Relaxed structures: Fm-3m DyH2(111) on F-43m GaN(110)

5 cells of DyH2(111) on 4 of GaN(110), with [1-21] along [1-10]; the film is strained by +0.5% and −1.6% in the plane and +0.3% along its normal. The learned potential PET-MAD placed the film on the substrate, for up to three pairs of terminations. DFT then relaxed up to 6 Å on each side of the interface, with the rest of the substrate held and the rest of the film rigid, and the same atoms of each slab alone.

The interface (20 Dy, 48 Ga, 40 H and 48 N atoms), relaxed in r2SCAN+rVV10:
156
Lattice="-6.359 0 0 -3.1795 -8.993 0 0 0 43.2" pbc="T T F"
N -6.356 -5.631 6.756
N -3.177 -5.631 6.756
N -6.356 -1.135 6.756
N -3.177 -1.135 6.756
Ga -7.947 -6.527 6.984
Ga -4.767 -6.527 6.984
Ga -4.767 -2.031 6.984
Ga -1.588 -2.031 6.984
Ga -6.357 -8.978 8.314
Ga -3.178 -8.978 8.314
Ga -6.357 -4.481 8.314
Ga -3.178 -4.481 8.314
N -7.947 -7.877 8.354
N -4.768 -7.877 8.354
N -4.768 -3.381 8.354
N -1.588 -3.381 8.354
N -6.358 -5.611 9.939
N -3.179 -5.611 9.939
N -6.358 -1.115 9.939
N -3.179 -1.115 9.939
Ga -7.948 -6.735 9.966
Ga -4.768 -6.735 9.966
Ga -4.768 -2.239 9.966
Ga -1.589 -2.239 9.966
N -7.949 -7.869 11.532
N -4.769 -7.869 11.532
Ga -6.359 -4.497 11.532
Ga -3.18 -4.497 11.532
N -4.769 -3.372 11.532
N -1.59 -3.372 11.532
Ga -3.179 0 11.532
Ga 0 0 11.532
Ga -7.949 -6.745 13.121
Ga -4.769 -6.745 13.121
N -6.359 -5.621 13.121
N -3.179 -5.621 13.121
Ga -4.769 -2.248 13.121
Ga -1.59 -2.248 13.121
N -6.359 -1.124 13.121
N -3.179 -1.124 13.121
N -7.949 -7.869 14.711
N -4.769 -7.869 14.711
Ga -6.359 -4.497 14.711
Ga -3.18 -4.497 14.711
N -4.769 -3.372 14.711
N -1.59 -3.372 14.711
Ga -3.179 0 14.711
Ga 0 0 14.711
Ga -7.949 -6.745 16.301
Ga -4.769 -6.745 16.301
N -6.359 -5.621 16.301
N -3.179 -5.621 16.301
Ga -4.769 -2.248 16.301
Ga -1.59 -2.248 16.301
N -6.359 -1.124 16.301
N -3.179 -1.124 16.301
N -7.949 -7.869 17.891
N -4.769 -7.869 17.891
Ga -6.359 -4.497 17.891
Ga -3.18 -4.497 17.891
N -4.769 -3.372 17.891
N -1.59 -3.372 17.891
Ga -3.179 0 17.891
Ga 0 0 17.891
Ga -7.946 -6.739 19.466
Ga -4.772 -6.749 19.497
N -6.356 -5.617 19.473
N -3.183 -5.622 19.47
Ga -4.767 -2.24 19.479
Ga -1.594 -2.248 19.484
N -6.362 -1.127 19.472
N -3.178 -1.121 19.473
N -7.95 -7.868 21.036
Ga -3.19 -4.481 21.036
Ga -6.353 0.001 21.044
N -4.765 -7.875 21.102
Ga -6.356 -4.477 21.055
N -4.772 -3.354 21.073
N -1.594 -3.362 21.078
Ga -3.183 0 21.068
Ga -7.937 -6.698 22.599
N -6.343 -5.619 22.603
N -3.201 -5.624 22.611
N -6.35 -1.134 22.649
N -3.185 -1.127 22.641
Ga -4.796 -6.765 22.731
Ga -4.763 -2.269 22.703
Ga -1.586 -2.243 22.705
Ga -3.171 -8.831 24.05
N -7.971 -7.773 24.142
Ga -3.135 -4.394 24.061
Ga -6.364 -4.603 24.268
N -4.742 -3.394 24.329
N -1.537 -3.368 24.263
Ga -3.295 -0.04 24.261
N -4.789 -7.854 24.412
H -2.844 -5.466 25.506
H -6.1 -0.579 25.597
Dy -7.876 -7.44 26.383
Dy -4.717 -2.14 26.367
Dy -4.829 -5.736 26.469
H -2.666 -2.1 26.526
Dy -1.692 -0.262 26.549
Dy -1.547 -3.898 26.562
H -5.82 -3.908 26.938
H -5.866 -7.482 27.125
H -3.577 -7.499 27.203
H -3.681 -3.978 27.236
H -6.98 -5.707 27.328
H -6.873 -2.003 27.259
H -3.853 -0.324 27.32
H -7.965 -7.492 28.741
H -4.832 -5.691 28.678
H -4.775 -2.141 28.663
H -1.653 -0.276 28.748
H -1.597 -3.838 28.786
Dy -3.672 -7.472 29.501
Dy -3.711 -3.904 29.545
Dy -6.957 -5.691 29.56
Dy -6.881 -2.064 29.563
Dy -3.785 -0.309 29.552
H -5.827 -7.49 30.229
H -5.824 -3.899 30.236
H -2.64 -2.084 30.235
H -2.663 -5.687 30.274
H -5.848 -0.27 30.262
H -3.712 -7.48 31.735
H -6.891 -5.681 31.735
H -3.712 -3.882 31.735
H -6.891 -2.084 31.735
H -3.712 -0.285 31.735
Dy -5.82 -7.481 32.49
Dy -2.64 -5.682 32.49
Dy -5.82 -3.884 32.49
Dy -2.64 -2.085 32.49
Dy -5.82 -0.287 32.49
H -7.925 -7.479 33.273
H -4.745 -5.68 33.273
H -1.566 -3.881 33.273
H -4.745 -2.083 33.273
H -1.566 -0.284 33.273
H -5.814 -7.478 34.772
H -2.635 -5.679 34.772
H -5.814 -3.88 34.772
H -2.635 -2.082 34.772
H -5.814 -0.283 34.772
Dy -7.917 -7.479 35.467
Dy -4.738 -5.681 35.467
Dy -1.558 -3.882 35.467
Dy -4.738 -2.083 35.467
Dy -1.558 -0.285 35.467
H -3.665 -7.473 36.41
H -6.844 -5.675 36.41
H -3.665 -3.876 36.41
H -6.844 -2.077 36.41
H -3.665 -0.279 36.41

The strained slab of Fm-3m DyH2(111) alone (20 Dy and 40 H atoms), relaxed in r2SCAN+rVV10:
60
Lattice="-6.359 0 0 -3.1795 -8.993 0 0 0 24" pbc="T T F"
H -5.875 -7.448 6.664
H -2.696 -5.649 6.664
H -5.875 -3.851 6.664
H -2.696 -2.052 6.664
H -5.875 -0.254 6.664
Dy -7.986 -7.448 7.617
Dy -4.806 -5.649 7.617
Dy -1.627 -3.851 7.617
Dy -4.806 -2.052 7.617
Dy -1.627 -0.254 7.617
H -3.73 -7.447 8.248
H -6.91 -5.649 8.248
H -3.73 -3.85 8.248
H -6.91 -2.051 8.248
H -3.73 -0.253 8.248
H -7.972 -7.449 9.761
H -4.792 -5.651 9.761
H -1.613 -3.852 9.761
H -4.792 -2.053 9.761
H -1.613 -0.255 9.761
Dy -3.717 -7.449 10.513
Dy -6.897 -5.65 10.513
Dy -3.717 -3.852 10.513
Dy -6.897 -2.053 10.513
Dy -3.717 -0.255 10.513
H -5.822 -7.449 11.284
H -2.642 -5.651 11.284
H -5.822 -3.852 11.284
H -2.642 -2.054 11.284
H -5.822 -0.255 11.284
H -3.717 -7.449 12.741
H -6.897 -5.65 12.741
H -3.717 -3.852 12.741
H -6.897 -2.053 12.741
H -3.717 -0.255 12.741
Dy -5.825 -7.45 13.496
Dy -2.646 -5.652 13.496
Dy -5.825 -3.853 13.496
Dy -2.646 -2.055 13.496
Dy -5.825 -0.256 13.496
H -7.93 -7.448 14.279
H -4.751 -5.649 14.279
H -1.571 -3.851 14.279
H -4.751 -2.052 14.279
H -1.571 -0.253 14.279
H -5.82 -7.447 15.777
H -2.64 -5.648 15.777
H -5.82 -3.85 15.777
H -2.64 -2.051 15.777
H -5.82 -0.253 15.777
Dy -7.923 -7.449 16.473
Dy -4.743 -5.65 16.473
Dy -1.564 -3.852 16.473
Dy -4.743 -2.053 16.473
Dy -1.564 -0.254 16.473
H -3.67 -7.442 17.416
H -6.85 -5.644 17.416
H -3.67 -3.845 17.416
H -6.85 -2.047 17.416
H -3.67 -0.248 17.416
